Relaxed structures: Pnma Nb2C(011) on Pm-3m LaMg(100)

1 cell of Nb2C(011) on 4 of LaMg(100), with [01-1] along [011]; the film is strained by +2.4% and −4.1% in the plane and +1.3% along its normal. The learned potential PET-MAD placed the film on the substrate, for up to three pairs of terminations. DFT then relaxed up to 6 Å on each side of the interface, with the rest of the substrate held and the rest of the film rigid, and the same atoms of each slab alone.

The interface (20 C, 12 La, 12 Mg and 40 Nb atoms), relaxed in r2SCAN+rVV10:
84
Lattice="3.9634 3.9634 0 -7.9269 7.9269 0 0 0 38.4" pbc="T T F"
Mg -1.979 5.938 7.242
Mg 1.984 5.938 7.242
Mg -5.943 9.901 7.242
Mg -1.979 9.901 7.242
La 0 3.959 9.216
La -3.963 7.923 9.216
La 0 7.923 9.216
La -3.963 11.886 9.216
Mg -1.979 1.979 11.2
Mg -5.943 5.942 11.2
Mg -1.979 5.942 11.2
Mg -5.943 9.906 11.2
La 0.179 3.745 13.168
La -7.863 7.947 13.174
La -3.938 7.985 13.171
La -0.21 8.098 13.165
Mg -1.715 5.548 14.849
Mg 1.592 6.205 14.851
Mg -6.027 6.381 15.509
Mg -5.499 9.815 15.512
La -0.288 0.717 16.606
La -3.235 7.629 16.607
La -0.513 4.108 17.714
La 0.153 7.405 17.715
Nb -5.479 7.71 18.564
Nb -4.17 10.364 18.564
C 0.416 0.466 19.058
C -3.487 8.333 19.059
Nb 1.157 2.356 19.737
Nb 2.435 5.105 19.673
Nb -2.812 6.388 19.674
Nb -1.596 9.074 19.738
C -0.877 3.107 20.216
C -0.846 7.039 20.217
Nb -2.886 3.809 20.911
Nb -0.143 5.03 20.911
Nb -7.026 7.579 21.048
Nb -4.3 8.817 21.049
C 1.571 1.612 21.687
C -2.34 9.488 21.689
Nb -0.453 2.289 22.276
Nb 2.293 3.533 22.349
Nb -1.664 7.463 22.276
Nb -4.383 6.247 22.353
C -3.705 4.208 22.924
C 0.256 4.212 22.924
Nb -1.794 4.912 23.597
Nb 0.961 6.122 23.598
Nb -5.934 8.7 23.659
Nb -3.179 9.91 23.66
C 2.683 2.694 24.325
C -5.222 6.642 24.329
Nb 0.64 3.374 24.905
Nb -4.548 4.585 24.905
Nb -0.563 0.64 25.007
Nb -3.303 7.357 25.01
C -2.63 5.298 25.583
C 1.356 5.285 25.587
Nb -1.947 3.251 26.258
Nb -0.696 5.965 26.252
Nb -6.034 7.073 26.311
Nb -4.806 9.803 26.308
C -4.116 7.767 26.998
C -4.109 11.722 26.996
Nb 0.541 1.777 27.603
Nb 1.766 4.438 27.572
Nb -3.47 5.714 27.57
Nb -2.168 8.452 27.6
C -1.489 2.397 28.204
C -1.547 6.421 28.199
Nb -0.854 4.384 28.839
Nb 0.438 7.055 28.833
Nb -4.889 8.232 28.996
Nb -3.642 10.948 28.996
C 0.998 0.999 29.662
C -2.95 8.909 29.659
Nb -1.069 1.657 30.148
Nb -2.286 6.84 30.146
Nb 1.581 2.943 30.161
Nb -4.966 5.527 30.157
C -0.322 3.517 30.899
C -0.423 7.59 30.895
Nb -2.386 4.161 31.301
Nb 0.207 5.524 31.301

The strained slab of Pnma Nb2C(011) alone (20 C and 40 Nb atoms), relaxed in r2SCAN+rVV10:
60
Lattice="3.9634 3.9634 0 -7.9269 7.9269 0 0 0 25.92" pbc="T T F"
Nb -5.368 7.882 6.599
Nb -3.995 10.472 6.601
C 0.502 0.581 7.028
C -3.368 8.416 7.029
Nb 1.229 2.435 7.762
Nb 2.543 5.138 7.764
Nb -2.776 6.493 7.766
Nb -1.513 9.143 7.762
C -0.834 3.135 8.209
C -0.814 7.079 8.208
Nb -2.864 3.784 8.904
Nb -0.166 5.049 8.903
Nb -6.948 7.621 9.073
Nb -4.256 8.891 9.073
C 1.644 1.67 9.713
C -2.279 9.558 9.714
Nb -0.386 2.313 10.296
Nb -1.637 7.526 10.296
Nb 2.339 3.594 10.357
Nb -4.319 6.288 10.361
C -3.654 4.247 10.924
C 0.299 4.259 10.923
Nb -1.742 4.954 11.598
Nb 1.006 6.17 11.599
Nb -5.862 8.753 11.669
Nb -3.123 9.978 11.67
C 2.742 2.749 12.334
C -5.163 6.697 12.338
Nb 0.7 3.429 12.914
Nb -4.489 4.64 12.914
Nb -0.504 0.696 13.016
Nb -3.244 7.412 13.019
C 1.415 5.34 13.595
C -2.57 5.354 13.592
Nb -1.887 3.307 14.267
Nb -0.637 6.02 14.261
Nb -5.975 7.129 14.319
Nb -4.747 9.858 14.316
C -4.057 7.822 15.006
C -4.05 11.777 15.005
Nb 0.601 1.833 15.611
Nb 1.825 4.494 15.581
Nb -3.411 5.77 15.579
Nb -2.109 8.507 15.609
C -1.43 2.453 16.212
C -1.488 6.476 16.207
Nb -0.795 4.439 16.847
Nb 0.497 7.11 16.841
Nb -4.83 8.288 17.005
Nb -3.583 11.003 17.005
C -6.87 8.981 17.67
C -2.891 8.965 17.668
Nb -1.01 1.712 18.157
Nb 1.641 2.999 18.17
Nb -4.907 5.582 18.165
Nb -2.227 6.896 18.155
C -0.263 3.573 18.908
C -0.364 7.646 18.904
Nb -2.327 4.217 19.31
Nb 0.267 5.58 19.31

The interface (20 C, 12 La, 12 Mg and 40 Nb atoms), relaxed in r2SCAN+rVV10:
84
Lattice="3.9634 3.9634 0 -7.9269 7.9269 0 0 0 38.4" pbc="T T F"
La -0.004 3.962 7.456
La 3.96 3.962 7.456
La -3.967 7.925 7.456
La -0.004 7.925 7.456
Mg 1.98 1.981 9.3
Mg -1.983 5.944 9.3
Mg 1.98 5.944 9.3
Mg -1.983 9.908 9.3
La -0.005 3.964 11.268
La 3.959 3.964 11.268
La -3.968 7.928 11.268
La -0.005 7.928 11.268
Mg 1.81 5.951 13.139
Mg -5.957 9.736 13.139
Mg -1.784 6.009 13.326
Mg -5.889 6.16 13.325
La 0.032 3.59 15.08
La 3.558 3.99 15.091
La -3.743 4.192 15.265
La -3.75 8.175 15.269
Mg -1.273 5.89 16.868
Mg -6.016 6.683 16.869
Mg 0.845 1.745 17.99
Mg 1.714 4.842 17.988
Nb -3.808 5.436 18.412
Nb -2.519 8.11 18.41
C -5.863 6.092 18.935
C -1.863 6.056 18.935
Nb -1.151 4.074 19.366
Nb -3.882 10.768 19.358
Nb 0.037 6.779 19.593
Nb -5.141 7.993 19.592
C 0.755 0.778 20.07
C 0.75 4.748 20.072
Nb -1.259 1.484 20.744
Nb 1.454 2.734 20.745
Nb -2.676 6.504 20.914
Nb -1.453 9.245 20.913
C -4.734 7.234 21.538
C -0.722 7.187 21.539
Nb -0.054 5.156 22.101
Nb -6.764 7.902 22.1
Nb -2.761 3.94 22.188
Nb -4.017 9.159 22.184
C 1.866 1.903 22.754
C 1.873 5.858 22.754
Nb -0.173 2.602 23.43
Nb 2.574 3.82 23.431
Nb -4.308 6.403 23.502
Nb -1.554 7.613 23.503
C -3.6 4.341 24.163
C -3.622 8.32 24.159
Nb 1.037 6.247 24.739
Nb -5.665 9 24.74
Nb -1.681 5.056 24.844
Nb -2.904 10.229 24.841
C -1.008 2.998 25.417
C 2.978 2.984 25.421
Nb -0.325 0.95 26.093
Nb 0.926 3.664 26.086
Nb -4.412 4.772 26.145
Nb -3.184 7.502 26.142
C -2.494 5.466 26.832
C -2.487 9.421 26.83
Nb -1.848 3.413 27.404
Nb -0.546 6.151 27.434
Nb -5.764 7.404 27.437
Nb -4.539 10.064 27.407
C 0.075 4.12 28.033
C -7.794 8.023 28.038
Nb 0.768 2.083 28.673
Nb 2.06 4.754 28.667
Nb -3.267 5.931 28.83
Nb -2.021 8.647 28.83
C -5.307 6.625 29.496
C -1.328 6.608 29.493
Nb -0.664 4.539 29.981
Nb 0.619 7.189 29.991
Nb -4.724 8.569 29.995
Nb -3.411 11.246 29.982
C 1.199 5.289 30.73
C -6.627 9.144 30.733
Nb -0.764 1.86 31.135
Nb 1.829 3.223 31.135
